Relaxed structures from a DFT study of interstitial Cl at the Cd core of the 30° Shockley partial in CdTe (F-43m)

They can include metastable forms and reference structures, such as a clean host or a free molecule. Learned potentials proposed many of the starting structures, and made any amorphous part.

The defect in the dipole's cell (Cd288ClTe288, net moment 1 μB), relaxed in r2SCAN:
577
Lattice="24.8616 -22.7179 1.0841 23.4425 22.7179 -1.3517 0 0 18.5481" pbc="T T T"
Cd 17.086 11.771 -0.555
Cd 33.179 11.851 -0.643
Te 27.886 7.083 -0.466
Cd 22.486 8.002 -0.459
Cd 30.548 8.05 -0.533
Te 22.475 10.847 -0.487
Te 30.515 10.88 -0.547
Cd 25.152 11.802 -0.487
Te 17.121 14.628 -0.54
Cd 19.808 15.578 -0.453
Cd 27.845 15.608 -0.491
Cd 27.963 4.25 -0.371
Te 25.17 14.642 -0.448
Te 27.895 18.445 -0.395
Te 19.867 18.425 -0.343
Cd 22.56 19.385 -0.341
Cd 25.51 0.468 -0.165
Cd 31.094 -3.341 0.084
Te 36.633 -4.217 0.168
Te 17.764 -8.036 0.35
Cd 36.602 -7.089 0.305
Cd 15.027 -3.278 0.341
Cd 12.408 -7.103 0.62
Cd 39.333 -3.331 0.609
Te 12.388 -4.298 0.703
Te 9.731 -8.045 0.753
Cd 7.128 -3.291 0.877
Te 39.545 -0.495 0.914
Te 47.568 -0.489 0.904
Te 7.243 -0.454 1.026
Cd 44.898 0.458 1.009
Cd 4.598 0.512 1.115
Cd 37.063 0.755 1.329
Te 4.876 3.34 1.347
Cd 39.873 4.324 1.338
Te 37.155 3.566 1.391
Cd 7.59 4.267 1.361
Te 7.655 7.115 1.447
Te 39.914 7.149 1.423
Cd 10.369 7.999 1.547
Te 13.124 3.19 1.626
Cd 13.068 11.808 1.632
Te 15.762 7.051 1.723
Cd 34.558 8.095 1.669
Te 34.533 10.918 1.661
Cd 15.779 4.194 1.773
Te 31.906 7.1 1.774
Cd 18.445 7.985 1.809
Cd 26.527 8.026 1.849
Te 18.445 10.837 1.766
Te 26.5 10.863 1.829
Cd 21.124 11.787 1.827
Cd 29.171 11.825 1.776
Te 29.176 14.658 1.819
Te 34.685 -0.563 1.917
Te 21.258 3.299 1.917
Te 29.328 3.291 1.944
Cd 31.977 4.27 1.864
Te 23.855 7.077 1.864
Te 21.152 14.634 1.86
Cd 23.833 15.591 1.871
Cd 26.575 19.405 1.93
Cd 23.929 4.238 1.951
Te 23.894 18.433 1.967
Cd 13.646 0.347 2.054
Cd 21.482 0.471 2.139
Te 18.831 -0.488 2.193
Te 26.863 -0.488 2.162
Cd 29.525 0.461 2.152
Te 24.375 -4.257 2.365
Te 32.478 -4.279 2.414
Cd 35.171 -3.357 2.425
Cd 19.003 -3.312 2.433
Cd 27.047 -3.322 2.352
Cd 24.374 -18.448 2.476
Te 24.463 -15.61 2.546
Cd 27.147 -14.66 2.513
Te 27.171 -11.817 2.526
Cd 29.857 -10.887 2.538
Te 21.779 -8.033 2.54
Te 29.842 -8.041 2.483
Cd 24.452 -7.093 2.478
Cd 32.531 -7.13 2.536
Te 21.694 -19.422 2.561
Cd 19.148 -14.635 2.643
Te 35.245 -11.856 2.612
Cd 21.814 -10.865 2.576
Te 37.945 -8.042 2.645
Te 16.364 -4.292 2.624
Te 19.139 -11.81 2.676
Cd 16.417 -7.11 2.678
Cd 13.77 -10.871 2.862
Te 13.751 -8.054 2.919
Cd 40.64 -7.127 2.855
Te 40.691 -4.271 2.938
Cd 11.111 -3.287 3.048
Cd 8.404 -7.087 3.076
Cd 43.392 -3.289 3.051
Te 8.435 -4.262 3.175
Te 11.182 -0.473 3.272
Te 43.434 -0.453 3.264
Cd 8.569 0.553 3.33
Te 3.285 -0.47 3.432
Cd 0.627 0.482 3.484
Cd 40.649 0.459 3.453
Te 41.099 3.286 3.66
Te 8.952 3.356 3.684
Cl 37.601 1.023 3.812
Cd 38.569 8.086 3.756
Cd 11.716 4.21 3.863
Cd 36.032 4.223 3.94
Te 11.699 7.066 3.891
Te 35.923 7.091 3.932
Cd 14.398 7.974 4.037
Te 14.406 10.842 3.964
Cd 33.178 11.863 3.976
Te 17.21 3.291 4.126
Te 33.365 3.287 4.15
Te 19.816 7.075 4.14
Cd 30.551 8.044 4.092
Te 22.476 10.856 4.147
Te 30.518 10.876 4.084
Cd 17.093 11.773 4.079
Cd 25.153 11.808 4.147
Te 17.124 14.626 4.087
Cd 27.846 15.614 4.142
Cd 19.884 4.233 4.225
Cd 27.967 4.249 4.249
Te 27.886 7.083 4.165
Cd 22.494 8.014 4.177
Te 25.17 14.648 4.185
Cd 19.808 15.582 4.174
Te 27.896 18.451 4.237
Te 25.304 3.299 4.275
Te 19.869 18.43 4.266
Cd 22.561 19.389 4.289
Cd 33.605 0.467 4.35
Te 14.912 -0.503 4.538
Te 22.844 -0.481 4.468
Te 30.923 -0.49 4.46
Cd 17.539 0.487 4.53
Cd 25.502 0.469 4.462
Te 28.421 -4.257 4.68
Cd 23.019 -3.312 4.678
Cd 31.1 -3.322 4.713
Te 25.713 -19.401 4.779
Cd 28.402 -18.436 4.753
Te 28.491 -15.594 4.827
Cd 25.824 -10.875 4.843
Te 25.806 -8.034 4.798
Cd 28.485 -7.099 4.794
Te 20.359 -4.262 4.751
Te 36.626 -4.17 4.805
Cd 20.337 -18.468 4.873
Te 20.45 -15.628 4.95
Cd 23.125 -14.663 4.867
Cd 31.188 -14.663 4.855
Te 23.147 -11.824 4.89
Te 31.216 -11.813 4.859
Cd 33.917 -10.901 4.932
Te 33.922 -8.036 4.862
Cd 20.428 -7.092 4.86
Cd 36.6 -7.046 4.937
Cd 15.026 -3.296 4.941
Cd 17.795 -10.876 5.004
Te 17.765 -8.051 4.991
Te 15.119 -11.811 5.164
Cd 12.416 -7.107 5.252
Te 12.397 -4.293 5.346
Cd 39.357 -3.415 5.302
Te 9.733 -8.036 5.384
Cd 7.132 -3.289 5.503
Te 47.57 -0.485 5.515
Cd 44.894 0.454 5.537
Te 7.279 -0.452 5.658
Cd 12.468 0.347 5.756
Cd 4.628 0.508 5.755
Te 39.845 -0.653 5.963
Te 4.886 3.339 5.98
Cd 7.604 4.262 6.013
Cd 39.911 4.36 6.002
Te 7.66 7.111 6.095
Te 39.93 7.176 6.068
Te 13.026 3.183 6.177
Cd 10.379 7.976 6.234
Cd 34.562 8.091 6.215
Cd 37.42 0.688 6.347
Te 34.534 10.914 6.271
Cd 13.059 11.81 6.266
Te 37.251 3.508 6.415
Cd 15.741 4.093 6.415
Cd 31.99 4.259 6.442
Te 15.734 6.981 6.361
Te 31.913 7.092 6.396
Cd 18.408 7.957 6.446
Te 18.432 10.816 6.404
Cd 29.171 11.824 6.403
Te 23.858 7.081 6.497
Cd 26.53 8.029 6.478
Te 26.5 10.865 6.461
Cd 21.11 11.777 6.462
Te 21.146 14.626 6.489
Te 29.173 14.657 6.451
Cd 23.827 15.587 6.505
Te 21.267 3.301 6.557
Te 29.334 3.296 6.564
Cd 23.936 4.244 6.581
Te 23.892 18.43 6.597
Cd 26.574 19.406 6.563
Cd 29.532 0.466 6.743
Te 18.867 -0.486 6.847
Te 26.87 -0.483 6.785
Te 34.914 -0.474 6.766
Cd 21.511 0.474 6.782
Te 24.381 -4.251 7.002
Te 32.501 -4.251 7.044
Cd 27.053 -3.316 6.987
Cd 24.369 -18.448 7.092
Cd 27.147 -14.653 7.144
Te 29.855 -8.027 7.117
Cd 24.456 -7.087 7.113
Cd 18.992 -3.317 7.059
Cd 35.187 -3.313 7.087
Te 21.692 -19.427 7.165
Te 24.465 -15.609 7.176
Te 27.176 -11.81 7.16
Cd 21.821 -10.857 7.211
Cd 29.862 -10.875 7.169
Te 21.783 -8.026 7.178
Cd 32.543 -7.106 7.163
Cd 19.168 -14.625 7.278
Te 35.245 -11.872 7.263
Te 19.147 -11.802 7.317
Te 37.941 -8.042 7.273
Cd 16.416 -7.094 7.307
Te 16.352 -4.28 7.257
Cd 13.769 -10.866 7.489
Cd 40.657 -7.206 7.516
Te 13.753 -8.049 7.555
Te 40.731 -4.361 7.616
Cd 8.4 -7.087 7.711
Cd 43.418 -3.372 7.698
Cd 11.086 -3.26 7.666
Te 8.422 -4.265 7.81
Te 43.76 -0.541 7.962
Cd 8.641 0.461 7.993
Te 3.276 -0.468 8.052
Te 11.255 -0.508 8.084
Cd 0.615 0.488 8.102
Cd 41.192 0.53 8.164
Te 8.94 3.298 8.331
Te 41.218 3.346 8.311
Cd 38.589 8.117 8.388
Cd 11.712 4.055 8.527
Te 11.71 6.96 8.546
Cd 35.846 4.488 8.642
Te 35.884 7.275 8.588
Te 14.399 10.826 8.593
Cd 33.179 11.851 8.592
Cd 14.379 7.958 8.659
Cd 30.551 8.047 8.707
Te 30.516 10.878 8.713
Cd 17.092 11.74 8.727
Te 17.184 3.244 8.767
Te 33.289 3.332 8.811
Cd 19.849 4.21 8.849
Te 19.806 7.057 8.769
Te 27.886 7.088 8.795
Cd 22.482 8.005 8.806
Te 22.472 10.849 8.78
Cd 25.148 11.805 8.778
Te 17.139 14.593 8.753
Te 25.167 14.645 8.818
Cd 19.822 15.551 8.822
Cd 27.842 15.612 8.774
Te 25.304 3.302 8.906
Cd 27.965 4.255 8.864
Te 19.897 18.397 8.927
Te 27.892 18.448 8.871
Cd 22.584 19.372 8.936
Te 14.815 -0.568 8.988
Cd 33.496 0.513 9.028
Te 22.858 -0.478 9.112
Te 30.871 -0.495 9.092
Cd 17.422 0.401 9.14
Cd 25.516 0.473 9.091
Te 28.427 -4.253 9.317
Cd 23.018 -3.31 9.313
Cd 31.111 -3.33 9.346
Te 25.706 -19.396 9.404
Cd 28.398 -18.435 9.378
Te 25.813 -8.025 9.434
Cd 28.493 -7.095 9.429
Te 20.356 -4.251 9.386
Te 36.632 -4.188 9.445
Cd 20.453 -18.43 9.512
Te 28.485 -15.592 9.46
Cd 31.178 -14.653 9.487
Cd 23.158 -14.643 9.504
Te 23.16 -11.808 9.526
Te 31.214 -11.803 9.493
Cd 25.838 -10.865 9.48
Te 33.919 -8.019 9.496
Cd 20.431 -7.08 9.498
Te 20.482 -15.598 9.59
Cd 17.802 -10.856 9.639
Cd 33.909 -10.88 9.561
Te 17.767 -8.034 9.623
Cd 36.608 -7.067 9.576
Cd 15.028 -3.275 9.611
Te 15.123 -11.782 9.801
Cd 12.407 -7.101 9.887
Cd 39.349 -3.388 9.896
Te 9.73 -8.045 10.012
Te 12.388 -4.296 9.972
Cd 7.124 -3.287 10.143
Te 47.677 -0.506 10.193
Te 7.24 -0.45 10.294
Te 39.622 -0.519 10.324
Cd 45.045 0.477 10.291
Cd 4.596 0.516 10.38
Te 4.872 3.344 10.613
Cd 7.588 4.268 10.631
Cd 39.971 4.385 10.633
Te 7.656 7.117 10.72
Te 39.926 7.191 10.702
Cd 37.244 0.78 10.83
Cd 10.369 8.001 10.82
Te 13.122 3.19 10.897
Te 37.263 3.533 10.913
Cd 34.512 8.162 10.908
Te 34.519 10.971 10.925
Cd 13.071 11.806 10.902
Cd 15.778 4.191 11.045
Te 15.762 7.048 10.995
Te 31.883 7.123 11.041
Cd 29.167 11.831 11.032
Cd 31.918 4.298 11.098
Te 23.849 7.082 11.13
Cd 18.448 7.974 11.087
Cd 26.519 8.033 11.106
Te 18.45 10.825 11.052
Te 26.496 10.869 11.095
Cd 21.13 11.774 11.105
Te 21.164 14.62 11.14
Te 29.174 14.664 11.085
Cd 23.844 15.58 11.15
Te 21.251 3.302 11.184
Te 29.288 3.3 11.206
Cd 23.92 4.244 11.205
Te 23.909 18.422 11.249
Cd 26.588 19.402 11.208
Cd 13.644 0.345 11.313
Te 26.856 -0.486 11.424
Te 34.863 -0.491 11.385
Cd 21.478 0.474 11.401
Cd 29.51 0.474 11.388
Te 18.831 -0.487 11.464
Te 24.379 -4.252 11.638
Cd 27.051 -3.319 11.623
Cd 24.42 -18.435 11.745
Cd 24.457 -7.087 11.75
Te 32.501 -4.248 11.687
Cd 19.004 -3.31 11.705
Cd 35.198 -3.35 11.729
Te 21.743 -19.408 11.829
Te 24.481 -15.598 11.819
Cd 27.164 -14.648 11.787
Te 27.183 -11.805 11.799
Cd 21.823 -10.856 11.848
Cd 29.869 -10.871 11.811
Te 21.784 -8.025 11.813
Te 29.857 -8.023 11.756
Cd 32.546 -7.107 11.807
Cd 19.173 -14.618 11.913
Te 35.246 -11.853 11.885
Te 37.949 -8.041 11.913
Cd 16.419 -7.104 11.949
Te 16.365 -4.287 11.895
Te 19.147 -11.795 11.951
Cd 13.77 -10.858 12.129
Cd 40.65 -7.152 12.136
Te 13.752 -8.042 12.19
Te 40.712 -4.291 12.225
Cd 8.401 -7.078 12.333
Cd 43.424 -3.361 12.324
Cd 11.11 -3.285 12.316
Te 8.432 -4.255 12.442
Te 11.182 -0.47 12.54
Te 43.621 -0.513 12.551
Cd 41.002 0.516 12.629
Cd 8.566 0.553 12.601
Te 3.328 -0.475 12.719
Cd 0.681 0.49 12.788
Te 41.199 3.327 12.937
Te 8.949 3.357 12.955
Cd 38.58 8.117 13.032
Cd 11.714 4.209 13.134
Cd 35.839 4.428 13.21
Te 11.7 7.066 13.163
Te 35.886 7.229 13.2
Te 14.408 10.84 13.235
Cd 33.155 11.904 13.239
Cd 14.399 7.972 13.309
Te 17.212 3.293 13.4
Te 33.263 3.337 13.426
Te 19.819 7.071 13.42
Te 27.864 7.096 13.432
Cd 30.518 8.072 13.352
Te 22.481 10.852 13.428
Te 30.505 10.899 13.352
Cd 17.095 11.768 13.361
Cd 25.159 11.803 13.424
Te 17.131 14.624 13.372
Cd 27.853 15.611 13.419
Te 25.271 3.3 13.54
Cd 19.887 4.23 13.501
Cd 27.923 4.265 13.504
Cd 22.498 8.01 13.455
Te 25.177 14.643 13.466
Cd 19.821 15.561 13.456
Te 27.903 18.448 13.518
Te 19.89 18.409 13.556
Cd 22.58 19.376 13.571
Te 22.823 -0.485 13.734
Te 30.855 -0.496 13.723
Cd 25.475 0.471 13.712
Cd 33.473 0.528 13.674
Te 14.913 -0.501 13.802
Cd 17.54 0.489 13.802
Cd 23.016 -3.314 13.95
Cd 28.421 -18.432 14.031
Te 20.356 -4.261 14.025
Te 28.421 -4.255 13.954
Cd 31.102 -3.331 13.988
Te 25.732 -19.393 14.061
Te 28.498 -15.59 14.104
Cd 31.195 -14.66 14.13
Cd 23.151 -14.647 14.142
Te 31.218 -11.809 14.133
Cd 25.834 -10.868 14.117
Te 25.809 -8.028 14.071
Te 33.919 -8.034 14.136
Cd 20.429 -7.089 14.133
Cd 28.489 -7.097 14.068
Te 36.626 -4.196 14.09
Cd 20.44 -18.432 14.151
Te 20.472 -15.601 14.227
Te 23.156 -11.811 14.164
Cd 33.918 -10.901 14.206
Cd 36.603 -7.077 14.215
Cd 15.028 -3.292 14.212
Cd 17.799 -10.864 14.278
Te 17.765 -8.042 14.264
Te 15.117 -11.785 14.439
Cd 12.418 -7.099 14.524
Cd 39.337 -3.373 14.538
Te 12.398 -4.286 14.616
Te 9.726 -8.001 14.653
Cd 7.138 -3.291 14.78
Te 47.615 -0.498 14.806
Te 7.297 -0.454 14.942
Te 39.596 -0.506 14.906
Cd 44.966 0.472 14.875
Cd 12.471 0.353 15.018
Cd 4.646 0.507 15.052
Te 4.892 3.339 15.264
Cd 7.61 4.261 15.289
Cd 39.957 4.375 15.271
Te 39.921 7.182 15.336
Te 13.027 3.186 15.449
Te 7.663 7.11 15.37
Cd 37.224 0.779 15.493
Te 37.242 3.534 15.498
Cd 10.382 7.976 15.508
Cd 34.496 8.185 15.491
Te 34.514 10.989 15.543
Cd 13.066 11.804 15.541
Te 15.736 6.984 15.636
Cd 15.743 4.095 15.688
Cd 31.883 4.313 15.719
Te 31.873 7.136 15.665
Cd 18.41 7.958 15.725
Te 18.435 10.817 15.684
Te 26.502 10.864 15.742
Cd 21.115 11.774 15.743
Cd 29.172 11.827 15.688
Te 29.176 14.659 15.732
Te 21.266 3.298 15.836
Te 29.261 3.303 15.829
Te 23.859 7.078 15.778
Cd 26.53 8.027 15.766
Te 21.15 14.624 15.779
Cd 23.832 15.583 15.786
Cd 26.578 19.402 15.845
Cd 23.935 4.24 15.867
Te 23.896 18.426 15.887
Te 26.804 -0.497 16.045
Te 34.839 -0.502 15.999
Cd 29.442 0.475 15.991
Te 18.863 -0.485 16.122
Cd 21.51 0.472 16.06
Te 24.371 -4.259 16.276
Te 32.491 -4.251 16.324
Cd 18.992 -3.317 16.334
Cd 27.043 -3.326 16.262
Cd 24.404 -18.44 16.384
Cd 27.155 -14.65 16.421
Te 27.177 -11.808 16.436
Cd 29.863 -10.875 16.445
Te 29.852 -8.028 16.392
Cd 24.451 -7.094 16.387
Cd 32.541 -7.11 16.442
Cd 35.188 -3.362 16.377
Te 21.726 -19.416 16.462
Te 24.472 -15.603 16.456
Te 35.248 -11.872 16.536
Cd 21.819 -10.86 16.486
Te 21.778 -8.029 16.453
Te 37.947 -8.048 16.549
Te 16.351 -4.274 16.532
Cd 19.168 -14.624 16.557
Te 19.143 -11.801 16.59
Cd 16.419 -7.087 16.583
Cd 13.771 -10.853 16.77
Te 13.753 -8.036 16.831
Cd 40.645 -7.149 16.769
Te 40.704 -4.292 16.852
Cd 11.092 -3.264 16.942
Cd 8.403 -7.086 16.998
Cd 43.414 -3.36 16.959
Te 8.427 -4.263 17.091
Te 43.627 -0.519 17.176
Cd 41.007 0.485 17.238
Te 3.276 -0.472 17.34
Cd 8.651 0.463 17.28
Te 11.27 -0.51 17.352
Cd 0.615 0.484 17.413
Te 8.945 3.299 17.609
Te 41.185 3.306 17.563
Cd 35.767 4.54 17.73
Cd 38.585 8.11 17.675
Cd 11.717 4.057 17.803
Te 11.713 6.962 17.82
Te 35.861 7.316 17.802
Cd 14.382 7.962 17.934
Te 14.401 10.831 17.871
Te 17.184 3.247 18.044
Te 33.233 3.351 18.023
Te 19.809 7.056 18.047
Cd 19.852 4.208 18.131
Cd 33.336 0.536 18.209
Te 25.302 3.297 18.194
Te 14.812 -0.568 18.274
Te 30.751 -0.517 18.325
Te 22.851 -0.483 18.393
Cd 17.423 0.405 18.416
Te 28.41 -4.267 18.591
Cd 23.015 -3.314 18.589
Te 25.71 -19.4 18.701
Cd 28.401 -18.439 18.663
Te 28.484 -15.596 18.739
Te 25.802 -8.036 18.709
Cd 28.482 -7.108 18.705
Te 20.352 -4.255 18.661
Cd 20.417 -18.446 18.789
Cd 23.141 -14.654 18.78
Cd 31.177 -14.659 18.762
Te 23.15 -11.818 18.801
Te 31.21 -11.81 18.768
Cd 25.829 -10.875 18.755
Cd 33.906 -10.89 18.835
Te 33.912 -8.031 18.771
Cd 20.429 -7.083 18.774
Te 20.465 -15.612 18.865
Cd 17.798 -10.858 18.916
Te 15.121 -11.787 19.074
